Relaxed structures: CaHf0.5Sn0.5O3/CaHf0.25Sn0.75O3 on SrTiO3(001)

Each layer is strained to the substrate's lattice, and an alloy is one ordered cell. In a superlattice, the layers' middles were held while the interfaces relaxed.

A superlattice of the two layers (Ca24Hf9O72Sn15), relaxed in r2SCAN:
120
Lattice="5.524 0 0 0 5.524 0 -0.1136 0.0851 48.1135" pbc="T T T"
Hf 5.522 -0.001 -0.003
Sn 2.763 2.759 0.001
O 3.83 1.087 0.411
O 4.431 3.843 0.422
O 0.533 0.195 2.009
Ca 5.451 2.51 2.016
O 2.192 2.965 2.008
Ca 2.813 5.263 2.003
O 3.848 1.118 3.557
O 4.424 3.879 3.563
Sn -0.006 0.015 4.001
Sn 2.755 2.777 4.002
O 1.087 1.676 4.441
O 1.663 4.437 4.446
Ca 2.698 0.29 6.002
O 3.316 2.59 5.996
Ca 0.059 3.045 5.988
O 4.98 5.362 5.993
O 1.079 1.712 7.584
O 1.68 4.464 7.598
Hf -0.013 0.031 8.004
Sn 2.749 2.793 8.004
O 3.818 1.122 8.41
O 4.419 3.874 8.423
O 0.519 0.224 10.014
Ca 5.439 2.541 10.02
O 2.181 2.997 10.012
Ca 2.8 5.296 10.005
O 3.835 1.149 11.561
O 4.411 3.909 11.568
Sn -0.02 0.046 12.006
Sn 2.742 2.808 12.006
O 1.074 1.707 12.444
O 1.649 4.468 12.451
Ca 2.685 0.321 14.006
O 3.303 2.62 14
Ca 0.046 3.076 13.992
O 4.966 5.393 13.997
O 1.065 1.742 15.589
O 1.667 4.495 15.603
Hf -0.027 0.061 16.009
Sn 2.735 2.823 16.008
O 3.804 1.151 16.414
O 4.406 3.904 16.428
O 0.504 0.253 18.02
Ca 5.425 2.57 18.025
O 2.168 3.025 18.017
Ca 2.785 5.325 18.01
O 3.82 1.177 19.567
O 4.397 3.938 19.573
Sn -0.035 0.075 20.013
Sn 2.728 2.837 20.012
O 1.06 1.736 20.451
O 1.635 4.496 20.457
Ca 2.671 0.351 22.011
O 3.291 2.65 22.006
Ca 0.033 3.104 21.998
O 4.951 5.419 22.006
O 1.052 1.77 23.593
O 1.654 4.526 23.604
Hf -0.038 0.089 24.019
Sn 2.72 2.854 24.014
O 3.796 1.186 24.426
O 4.388 3.937 24.449
O 0.496 0.274 26.029
Ca 5.42 2.593 26.038
O 2.172 3.04 26.021
Ca 2.774 5.357 26.006
O 3.804 1.173 27.596
O 4.398 3.942 27.618
Sn -0.054 0.087 28.034
Hf 2.709 2.85 28.033
O 1.02 1.756 28.447
O 1.613 4.525 28.47
O 3.248 2.659 30.044
Ca -0.001 3.105 30.026
O 4.919 5.421 30.039
Ca 2.643 0.344 30.057
O 1.03 1.761 31.613
O 1.624 4.516 31.636
Hf -0.066 0.085 32.05
Sn 2.696 2.847 32.05
O 3.769 1.178 32.465
O 4.362 3.933 32.487
Ca 2.748 5.351 34.043
O 0.474 0.274 34.061
Ca 5.394 2.589 34.073
O 2.145 3.036 34.055
O 3.78 1.171 35.629
O 4.374 3.94 35.651
Sn -0.078 0.085 36.066
Hf 2.684 2.847 36.066
O 0.995 1.754 36.48
O 1.588 4.523 36.503
Ca 2.62 0.343 38.089
O 3.224 2.658 38.077
Ca -0.025 3.105 38.058
O 4.895 5.42 38.071
O 1.006 1.761 39.645
O 1.599 4.516 39.666
Hf -0.09 0.085 40.081
Sn 2.672 2.847 40.082
O 3.745 1.179 40.497
O 4.338 3.933 40.518
O 0.45 0.274 42.092
Ca 5.369 2.59 42.105
O 2.121 3.036 42.087
Ca 2.725 5.351 42.074
O 3.756 1.171 43.661
O 4.349 3.94 43.683
Sn -0.101 0.085 44.096
Hf 2.66 2.846 44.098
O 0.971 1.754 44.512
O 1.565 4.523 44.534
Ca 2.596 0.34 46.123
O 3.197 2.657 46.109
Ca -0.05 3.104 46.091
O 4.873 5.423 46.101
O 0.981 1.762 47.68
O 1.574 4.513 47.703
